Relaxed structures from a DFT study of an O vacancy holding one H in amorphous In-Ga-Zn oxide (In:Ga:Zn = 3:1:2)

They can include metastable forms and reference structures, such as a clean host or a free molecule. Learned potentials proposed many of the starting structures, and made any amorphous part.

A periodic cell (Ga12HIn36O95Zn24, charge +1), relaxed in r2SCAN:
168
Lattice="13.0442 0 0 0 13.0442 0 0 0 13.0442" pbc="T T T"
O 11.79 9.926 0.117
O 8.977 9.706 0.245
O 6.15 1.541 0.285
In 2.089 11.739 0.463
Ga 12.5 1.268 0.555
O 1.313 0.942 0.712
O 9.327 1.708 0.681
O 1.229 7.978 0.743
In 7.767 0.324 1.005
O 9.681 4.308 1.032
O 8.147 6.998 1.002
In 10.361 11.251 1.087
H 12.183 2.656 1.196
O 6.274 4.597 1.217
O 3.594 5.622 1.265
O 11.785 12.774 1.284
O 3.557 2.429 1.394
Ga 7.934 8.75 1.402
O 6.089 9.076 1.42
In 9.954 6.213 1.723
Zn 5.302 7.003 1.652
In 4.66 0.544 1.809
In 12.796 9.023 1.809
O 4.054 11.348 1.822
Zn 4.421 4.068 2.09
Ga 9.589 2.853 2.18
In 2.212 6.912 2.238
O 8.824 12.043 2.206
O 1.201 11.269 2.357
O 11.538 7.295 2.5
In 1.924 1.932 2.603
O 6.415 0.194 2.823
O 11.446 10.371 2.829
O 7.932 2.739 2.937
O 3.892 8.003 2.872
In 4.785 9.85 3.027
O 8.61 9.01 3.08
O 0.863 3.724 3.183
In 12.503 12.231 3.228
In 7.168 4.709 3.265
O 0.22 1.134 3.437
O 10.707 3.06 3.549
O 5.996 6.556 3.494
O 0.891 8.192 3.481
Zn 2.686 11.856 3.509
O 8.878 5.915 3.589
O 3.319 0.639 3.659
O 5.382 3.527 3.652
Ga 12.408 2.735 3.771
O 2.691 5.69 3.924
In 7.784 11.608 3.898
Zn 10.25 9.456 4.091
In 6.761 1.74 4.297
In 12.402 7.049 4.348
In 7.169 8.097 4.302
O 6.357 10.178 4.307
O 3.455 10.42 4.553
Ga 1.59 4.44 4.748
Zn 1.898 9.221 4.785
In 4.124 6.922 4.884
O 11.732 12.677 5.088
O 7.89 0.165 5.219
O 9.172 10.624 5.3
Zn 4.671 3.941 5.382
O 11.4 8.532 5.388
O 2.803 3.301 5.513
Zn 8.855 5.733 5.535
O 12.751 3.021 5.612
O 7.563 4.25 5.567
O 0.308 5.653 5.604
O 0.984 10.583 5.809
O 5.462 8.271 5.872
In 3.423 1.296 5.951
O 5.478 2.098 5.966
O 8.102 7.649 6.048
O 2.649 7.941 5.998
O 1.48 0.447 6.2
In 4.624 10.182 6.332
In 12.608 1.12 6.421
O 4.863 5.574 6.436
In 10.237 12.157 6.395
Zn 11.961 4.43 6.61
O 10.455 5.724 6.69
Zn 12.563 9.727 6.672
O 3.715 12.142 6.705
Ga 1.85 11.798 6.829
Zn 1.255 6.998 6.902
In 8.204 9.671 7.001
Zn 7.305 12.668 6.974
Zn 10.94 7.576 7.126
O 6.387 11.005 7.205
O 10.717 0.955 7.261
In 6.939 3.242 7.258
In 6.329 7.049 7.429
O 12.805 8.026 7.665
O 11.801 11.184 7.707
O 7.69 1.312 7.792
Zn 9.793 2.304 8.043
O 8.973 11.508 7.968
O 3.573 1.548 8.109
O 9.762 8.687 8.113
Zn 3.999 5.362 8.196
O 8.052 6.175 8.309
O 11.292 3.826 8.368
Ga 9.788 5.155 8.417
O 2.215 6.419 8.448
O 4.02 9.749 8.382
O 8.64 3.682 8.625
O 7.109 8.747 8.632
Zn 3.785 12.786 8.586
O 0.038 1.332 8.737
O 1.64 11.841 8.698
O 5.872 4.16 8.8
Zn 3.259 8.03 8.87
Zn 12.795 12.433 9.005
O 4.95 6.96 9.124
O 3.053 4.022 9.218
In 10.446 10.401 9.182
In 1.931 2.126 9.289
In 5.861 10.405 9.272
Ga 8.612 7.698 9.466
Zn 0.071 8.085 9.59
In 7.845 0.771 9.741
O 10.2 6.457 9.707
Zn 7.323 4.973 9.866
In 4.674 2.97 10.018
In 12.008 2.708 10.103
O 4.342 11.843 10.137
In 1.611 5.303 10.173
O 1.857 8.768 10.201
O 7.115 11.95 10.172
In 2.523 10.732 10.342
O 11.384 11.985 10.355
O 6.169 1.623 10.541
O 9.584 1.559 10.537
O 11.838 9.284 10.456
O 0.831 3.401 10.56
O 12.939 6.398 10.558
O 9.085 9.344 10.585
O 7.581 6.744 10.825
Zn 5.809 7.606 10.795
O 3.281 1.575 10.857
Ga 11.29 5.884 11.127
O 10.95 4.096 11.245
O 6.04 9.541 11.271
Ga 10.536 0.196 11.425
Zn 12.581 10.745 11.525
In 5.251 0.114 11.581
O 2.75 6.352 11.565
O 1.138 11.686 11.646
In 7.904 10.742 11.705
O 11.923 1.315 11.82
O 7.582 4.081 11.792
O 4.721 3.944 11.954
In 10.477 8.664 12.031
Zn 2.104 8.149 12.081
In 9.437 3.209 12.256
O 3.11 9.985 12.426
O 9.339 12.253 12.401
Ga 4.078 5.588 12.508
Zn 2.741 1.728 12.654
Zn 7.322 5.985 12.664
O 5.435 6.848 12.65
O 10.731 6.759 12.658
Ga 6.231 3.337 12.902
O 6.465 11.863 12.921
In 5.045 10.26 13.03
O 3.744 13.022 13.012

A periodic cell (Ga12HIn36O95Zn24, charge +1), relaxed in HSE06:
168
Lattice="13.0442 0 0 0 13.0442 0 0 0 13.0442" pbc="T T T"
O 3.7 0.008 0.005
O 11.754 9.901 0.122
O 8.955 9.704 0.226
O 6.122 1.553 0.274
In 2.114 11.718 0.495
Ga 12.462 1.266 0.557
O 1.269 0.981 0.715
O 9.258 1.715 0.687
O 1.224 7.98 0.748
In 7.725 0.315 0.99
O 9.708 4.29 1.034
O 8.172 6.995 0.981
In 10.338 11.244 1.082
H 12.123 2.644 1.223
O 6.258 4.6 1.24
O 3.607 5.662 1.265
O 11.758 12.761 1.283
O 3.527 2.449 1.412
Ga 7.942 8.74 1.399
O 6.098 9.074 1.409
In 9.94 6.187 1.738
Zn 5.313 6.998 1.653
In 4.636 0.583 1.817
In 12.728 8.94 1.782
O 4.085 11.351 1.81
Zn 4.402 4.083 2.1
Ga 9.554 2.849 2.19
In 2.227 6.945 2.241
O 8.768 12.008 2.17
O 1.244 11.349 2.384
O 11.55 7.229 2.507
In 1.894 1.919 2.597
O 6.394 0.231 2.796
O 11.453 10.353 2.803
O 3.898 8.02 2.883
O 7.91 2.763 2.967
In 4.79 9.859 3.013
O 8.631 8.949 3.072
O 0.857 3.712 3.184
In 12.509 12.224 3.198
In 7.147 4.717 3.29
O 0.202 1.129 3.447
O 6.006 6.579 3.502
O 0.88 8.208 3.462
Zn 2.723 11.886 3.544
O 10.684 2.994 3.55
O 8.882 5.866 3.585
O 3.32 0.675 3.66
O 5.366 3.548 3.668
Ga 12.393 2.736 3.756
O 2.693 5.701 3.905
In 7.783 11.642 3.903
Zn 10.251 9.463 4.09
In 6.714 1.757 4.287
In 7.158 8.126 4.302
O 6.379 10.186 4.258
In 12.426 7.058 4.353
O 3.487 10.428 4.556
Ga 1.596 4.449 4.727
Zn 1.918 9.231 4.772
In 4.125 6.933 4.883
O 11.775 12.616 5.079
O 7.82 0.19 5.196
O 9.174 10.647 5.282
Zn 4.667 3.956 5.405
O 11.415 8.525 5.383
O 2.79 3.322 5.532
Zn 8.842 5.732 5.538
O 12.727 3.006 5.597
O 7.532 4.263 5.59
O 0.307 5.645 5.587
O 5.457 8.291 5.861
O 1.032 10.564 5.857
In 3.41 1.328 5.985
O 5.463 2.115 5.977
O 8.095 7.673 6.032
O 2.626 7.912 5.964
O 1.486 0.446 6.225
In 4.653 10.209 6.329
In 12.613 1.106 6.369
O 4.858 5.605 6.439
In 10.313 12.104 6.408
Zn 11.952 4.409 6.604
O 10.455 5.711 6.688
Zn 12.605 9.704 6.69
O 3.726 12.157 6.711
Zn 1.262 6.975 6.911
Ga 1.871 11.802 6.856
In 8.224 9.67 6.996
Zn 7.368 12.661 6.971
Zn 10.95 7.563 7.121
O 10.747 0.928 7.231
O 6.418 11.003 7.188
In 6.95 3.227 7.265
In 6.331 7.07 7.417
O 12.811 8.005 7.673
O 11.831 11.157 7.729
O 7.725 1.31 7.809
O 9.019 11.478 7.934
O 3.545 1.547 8.129
Zn 9.799 2.262 8.051
O 9.773 8.681 8.107
Zn 4.009 5.38 8.21
O 8.05 6.179 8.281
O 11.285 3.796 8.368
Ga 9.793 5.136 8.406
O 4.06 9.76 8.358
O 2.225 6.433 8.467
O 8.644 3.678 8.612
O 7.123 8.749 8.617
Zn 3.775 12.783 8.6
O 1.66 11.844 8.725
O 0.049 1.345 8.77
O 5.878 4.131 8.804
Zn 3.276 8.053 8.873
Zn 12.8 12.451 9.008
O 4.965 6.976 9.111
O 3.059 4.034 9.233
In 10.462 10.381 9.186
In 1.932 2.143 9.305
In 5.88 10.408 9.259
Ga 8.62 7.687 9.439
Zn 0.082 8.085 9.604
O 10.198 6.433 9.695
In 7.803 0.767 9.759
Zn 7.339 4.966 9.84
In 4.669 2.989 10.041
In 12.027 2.725 10.112
O 7.178 11.906 10.105
In 1.624 5.317 10.183
O 1.876 8.793 10.209
O 4.343 11.841 10.158
In 2.52 10.75 10.383
O 11.388 11.98 10.357
O 9.544 1.538 10.53
O 6.112 1.58 10.514
O 12.939 6.385 10.549
O 11.838 9.278 10.466
O 0.838 3.424 10.561
O 9.094 9.336 10.574
O 7.595 6.731 10.798
Zn 5.837 7.613 10.784
O 3.271 1.599 10.88
Ga 11.289 5.879 11.121
O 10.941 4.09 11.242
O 6.054 9.548 11.258
Ga 10.517 0.191 11.401
Zn 12.559 10.746 11.549
In 5.171 0.146 11.606
O 2.754 6.352 11.578
In 7.91 10.746 11.681
O 1.14 11.648 11.704
O 11.877 1.332 11.825
O 7.59 4.067 11.812
O 4.731 3.958 11.963
In 10.457 8.655 12.021
Zn 2.119 8.155 12.089
In 9.444 3.201 12.267
O 3.143 9.991 12.442
O 9.344 12.237 12.39
Ga 4.092 5.601 12.513
Zn 7.34 5.99 12.64
O 5.455 6.846 12.635
O 10.741 6.764 12.645
Zn 2.693 1.757 12.671
Ga 6.232 3.352 12.924
O 6.447 11.888 12.86
In 5.078 10.259 13.019
